Relaxed structures: P42/mnm GeO2(110) on Ima2 Ba2In2O5(100)

2 cells of GeO2(110) on 1 of Ba2In2O5(100), with [001] along [001]; the film is strained by +3.6% and −1.8% in the plane and −1.0% along its normal. The learned potential PET-MAD placed the film on the substrate, for up to three pairs of terminations. DFT then relaxed up to 6 Å on each side of the interface, with the rest of the substrate held and the rest of the film rigid, and the same atoms of each slab alone.

The strained slab of P42/mnm GeO2(110) alone (24 Ge and 48 O atoms), relaxed in r2SCAN+rVV10:
72
Lattice="5.9602 0 0 0 6.109 0 0 0 32" pbc="T T F"
O 1.938 5.113 7.05
O 4.918 5.113 7.05
O 0.449 0.919 8.15
O 3.429 0.92 8.15
O 0.449 3.198 8.149
O 3.429 3.198 8.149
Ge 0.448 5.113 8.085
Ge 3.428 5.113 8.085
Ge 1.939 2.058 8.425
Ge 4.919 2.058 8.425
O 1.94 5.112 9.478
O 4.92 5.112 9.478
O 1.94 2.059 10.205
O 4.92 2.058 10.205
Ge 1.94 5.114 11.322
Ge 4.92 5.114 11.322
O 0.45 0.209 11.386
O 3.43 0.209 11.387
Ge 0.45 2.059 11.436
Ge 3.43 2.059 11.436
O 0.45 3.909 11.388
O 3.43 3.909 11.386
O 1.94 2.061 12.58
O 4.92 2.061 12.58
O 1.94 5.112 13.257
O 4.92 5.112 13.257
O 0.451 0.872 14.457
O 3.431 0.872 14.457
Ge 1.94 2.059 14.459
Ge 4.92 2.059 14.459
O 0.45 3.247 14.461
O 3.43 3.247 14.461
Ge 0.45 5.114 14.459
Ge 3.43 5.114 14.459
O 1.94 5.115 15.661
O 4.92 5.115 15.661
O 1.94 2.058 16.338
O 4.92 2.058 16.338
O 0.45 0.192 17.542
O 3.43 0.192 17.542
Ge 0.45 2.059 17.54
Ge 3.43 2.059 17.54
O 0.451 3.926 17.538
O 3.431 3.926 17.538
Ge 1.94 5.114 17.54
Ge 4.92 5.114 17.54
O 1.94 2.061 18.742
O 4.92 2.061 18.742
O 1.94 5.112 19.418
O 4.92 5.112 19.418
O 0.449 0.852 20.613
O 3.429 0.852 20.613
O 0.449 3.264 20.616
O 3.429 3.264 20.616
Ge 0.45 5.112 20.559
Ge 3.43 5.112 20.559
Ge 1.939 2.058 20.67
Ge 4.919 2.058 20.67
O 1.939 5.114 21.794
O 4.92 5.114 21.794
O 1.938 2.055 22.52
O 4.918 2.055 22.52
Ge 1.934 5.112 23.575
Ge 4.914 5.112 23.575
O 0.444 0.138 23.873
O 3.424 0.138 23.873
Ge 0.442 2.057 23.903
Ge 3.422 2.057 23.903
O 0.445 3.975 23.865
O 3.425 3.975 23.865
O 1.932 2.06 24.945
O 4.912 2.06 24.945
